Relaxed structures: Zn3In2Se6

In Zn3In2Se6, a fraction x of the In atoms was replaced by Tl. Every composition used one cell of 11 atoms with 2 of these sites, and the atoms and the lattice relaxed.

Zn3In2Se6 (R3), relaxed in BEEF-vdW (VASP):
{"group": "R3", "cell": {"a": 7.131, "c": 20.35}, "sites": [["In", "3a", 0, 0, 0.1632], ["In", "3a", 0, 0, 0.4972], ["Se", "3a", 0, 0, 0.2952], ["Se", "3a", 0, 0, 0.6281], ["Se", "3a", 0, 0, 0.9505], ["Se", "9b", 0, 0.3001, 0.7894], ["Zn", "9b", 0.0031, 0.3133, 0.0001]]}

Zn3In2Se6 (R3), relaxed in r2SCAN (GPAW):
{"group": "R3", "cell": {"a": 6.992, "c": 19.945}, "sites": [["In", "3a", 0, 0, 0.5029], ["In", "3a", 0, 0, 0.8371], ["Se", "3a", 0, 0, 0.0482], ["Se", "3a", 0, 0, 0.3717], ["Se", "3a", 0, 0, 0.7048], ["Se", "9b", 0.0003, 0.3004, 0.2109], ["Zn", "9b", 0.0211, 0.3518, 0.6667]]}

Zn3In2Se6 (R3), relaxed in WC (SIESTA):
{"group": "R3", "cell": {"a": 6.987, "c": 19.866}, "sites": [["In", "3a", 0, 0, 0.1631], ["In", "3a", 0, 0, 0.4951], ["Se", "3a", 0, 0, 0.2966], ["Se", "3a", 0, 0, 0.6276], ["Se", "3a", 0, 0, 0.9473], ["Se", "9b", 0.0012, 0.2893, 0.7907], ["Zn", "9b", 0.0008, 0.3121, 0.0003]]}

Zn3TlInSe6 (R3), relaxed in BEEF-vdW (VASP):
{"group": "R3", "cell": {"a": 7.15, "c": 20.505}, "sites": [["In", "3a", 0, 0, 0.504], ["Se", "3a", 0, 0, 0.0471], ["Se", "3a", 0, 0, 0.3736], ["Se", "3a", 0, 0, 0.7023], ["Se", "9b", 0.0081, 0.2956, 0.2115], ["Tl", "3a", 0, 0, 0.8373], ["Zn", "9b", 0.0204, 0.3519, 0.6662]]}

Zn3TlInSe6 (R3), relaxed in WC (SIESTA):
{"group": "R3", "cell": {"a": 7.004, "c": 19.978}, "sites": [["In", "3a", 0, 0, 0.4937], ["Se", "3a", 0, 0, 0.2992], ["Se", "3a", 0, 0, 0.6258], ["Se", "3a", 0, 0, 0.9492], ["Se", "9b", 0.0551, 0.3829, 0.4567], ["Tl", "3a", 0, 0, 0.1628], ["Zn", "9b", 0.0204, 0.3527, 0.6673]]}

Zn3Tl2Se6 (R3), relaxed in BEEF-vdW (VASP):
{"group": "R3", "cell": {"a": 7.172, "c": 20.651}, "sites": [["Se", "3a", 0, 0, 0.2981], ["Se", "3a", 0, 0, 0.6291], ["Se", "3a", 0, 0, 0.9524], ["Se", "9b", 0.0008, 0.2856, 0.7874], ["Tl", "3a", 0, 0, 0.1632], ["Tl", "3a", 0, 0, 0.4959], ["Zn", "9b", 0.0017, 0.3132, 0.0005]]}

Zn3Tl2Se6 (R3), relaxed in r2SCAN (GPAW):
{"group": "R3", "cell": {"a": 7.025, "c": 20.169}, "sites": [["Se", "3a", 0, 0, 0.2978], ["Se", "3a", 0, 0, 0.629], ["Se", "3a", 0, 0, 0.9532], ["Se", "9b", 0.0005, 0.2879, 0.7877], ["Tl", "3a", 0, 0, 0.1629], ["Tl", "3a", 0, 0, 0.4959], ["Zn", "9b", 0.0014, 0.3145, 0.0003]]}

Zn3Tl2Se6 (R3), relaxed in WC (SIESTA):
{"group": "R3", "cell": {"a": 7.016, "c": 20.099}, "sites": [["Se", "3a", 0, 0, 0.0511], ["Se", "3a", 0, 0, 0.3724], ["Se", "3a", 0, 0, 0.7001], ["Se", "9b", 0.0609, 0.3915, 0.8775], ["Tl", "3a", 0, 0, 0.5072], ["Tl", "3a", 0, 0, 0.8364], ["Zn", "9b", 0.002, 0.3133, 0.9993]]}
